Computed properties of ScClBr2 (C2/m)

This crystal was built from ScClI2 (C2/m; itself a constructed crystal) by replacing I by Br.

Method
Structure relaxed by HSE06+D3 in the program VASP. Relaxed separately: r2SCAN+D3(BJ) (our DFT code) and the machine-learned potential PET-MAD-S 1.6+D3(BJ).

Computing times, on virtual CPUs of a shared AMD EPYC server
Method | k-points | One run
HSE06+D3 (VASP) | 2×2×2 | not given
r2SCAN+D3(BJ) (our DFT code) | 4×4×4 | 41 s on 1 CPU
r2SCAN+rVV10 (VASP) | 4×4×4 | not given
DD-RSH-CAM (our DFT code) | 2×2×2 | 40 s on 1 CPU
HSE06+BSE (VASP) | 4×4×4 | not given
PET-MAD-S 1.6+D3(BJ) | n/a | under 1 s on 1 CPU
One run is the wall time to compute the 8-atom cell from scratch, at fixed geometry with those k-points, plus any analysis of its bands, orbitals and charges, which differs between methods. One run of DD-RSH-CAM (our DFT code) leaves out the run for its permittivity. Semilocal runs correct the energies, forces and stresses of HSE06+D3 (VASP) for a coarse k-mesh, and a single run's time leaves them out. The time of a method with +BSE in its name includes its semilocal bands and screening, but not the run whose gap it borrows.

The formation energy's elemental references include the Br2 molecule. HSE06+D3 (VASP): In tests on layered crystals, this functional mostly had a layer's own lattice within 1%, but put the layers 2 to 3% too far apart. The HSE06+D3 k-mesh is coarse, which can put its gap about 0.1 eV off.

Structure
The crystal is monoclinic (C2/m). Its primitive cell in fractional coordinates:
a, b, c = 6.575, 6.575, 6.826 Å; α, β, γ = 99.22°, 99.22°, 118.62°
Cl 0.2018 0.2018 0.2182
Cl 0.7982 0.7982 0.7818
Sc 0.836 0.164 0
Sc 0.164 0.836 0
Br 0.0704 0.4234 0.7649
Br 0.9296 0.5766 0.2351
Br 0.5766 0.9296 0.2351
Br 0.4234 0.0704 0.7649

Properties
Property | HSE06+D3 | r2SCAN+D3(BJ) | PET-MAD-S 1.6+D3(BJ)
Band gap (eV) | 4.36 | 3.24 | n/a
Formation energy (eV/atom) | n/a | −2.284 | −2.286
Volume per atom (Å³) | 30.75 | 29.27 | 29.46
Bulk modulus (GPa) | n/a | n/a | 14
Harmonic-mean hole mass (m_e) | n/a | 1.16 | n/a

In HSE06+D3 the gap is direct; the valence edge is mainly Br p; the conduction edge is mainly Sc d. The hybrid DD-RSH-CAM in our DFT code disagrees on the band gap, giving 6.03 eV. LDA in the program GPAW disagrees on the volume per atom, giving 26.88 Å³. Excitons were added by the Bethe-Salpeter equation (HSE06+BSE, in VASP), on r2SCAN bands moved rigidly to the gap of HSE06+D3. In tests, such excitons' binding energies lay 10 to 90% above those of published calculations. The ions are held still. In a polar crystal their screening weakens the real binding, at times severalfold if it is well under 1 eV. The equation's k-mesh and limited bands can put its refractive index 5% off, or 10% near the absorption edge. HSE06's gap is often 1 to 3 eV too narrow in a wide-gap crystal, and about 1 eV in a thin film, which puts the excitons too low by as much, and an index up to 15% too high. In HSE06+BSE, the lowest direct exciton's binding energy is 1.14 eV, the lowest bright exciton's energy is 3.33 eV and the mean refractive index at 589 nm is 2.11. The binding energy counts from the smallest direct gap, and that exciton is dark or weak.

Stability
At 0 K, HSE06+D3 finds no imaginary vibration at the zone centre.